Relaxed crystal structures

KPt2Zn2 (I4/mmm), relaxed in r2SCAN:
{"group": "I4/mmm", "cell": {"a": 4.323, "c": 10.591}, "sites": [["K", "2a", 0, 0, 0], ["Zn", "4d", 0, 0.5, 0.25], ["Pt", "4e", 0, 0, 0.3777]]}

KZn2O2 (I4/mmm), relaxed in r2SCAN:
{"group": "I4/mmm", "cell": {"a": 3.663, "c": 11.996}, "sites": [["K", "2a", 0, 0, 0], ["Zn", "4d", 0, 0.5, 0.25], ["O", "4e", 0, 0, 0.3382]]}

K2Au2Zn (I4/mmm), relaxed in r2SCAN:
{"group": "I4/mmm", "cell": {"a": 6.417, "c": 7.623}, "sites": [["Zn", "2a", 0, 0, 0], ["K", "4d", 0, 0.5, 0.25], ["Au", "4e", 0, 0, 0.3259]]}

Na2Au2Zn (I4/mmm), relaxed in r2SCAN:
{"group": "I4/mmm", "cell": {"a": 5.686, "c": 7.57}, "sites": [["Zn", "2a", 0, 0, 0], ["Na", "4d", 0, 0.5, 0.25], ["Au", "4e", 0, 0, 0.3265]]}

Na2Au2Zn (I4/mmm), relaxed in PBEsol:
{"group": "I4/mmm", "cell": {"a": 5.667, "c": 7.527}, "sites": [["Zn", "2a", 0, 0, 0], ["Na", "4d", 0, 0.5, 0.25], ["Au", "4e", 0, 0, 0.3271]]}

NaZn2O2 (I4/mmm), relaxed in r2SCAN:
{"group": "I4/mmm", "cell": {"a": 3.699, "c": 11.327}, "sites": [["Na", "2a", 0, 0, 0], ["Zn", "4d", 0, 0.5, 0.25], ["O", "4e", 0, 0, 0.3327]]}

Ba2Pt2Zn (I4/mmm), relaxed in r2SCAN:
{"group": "I4/mmm", "cell": {"a": 6.161, "c": 7.65}, "sites": [["Zn", "2a", 0, 0, 0], ["Ba", "4d", 0, 0.5, 0.25], ["Pt", "4e", 0, 0, 0.3247]]}
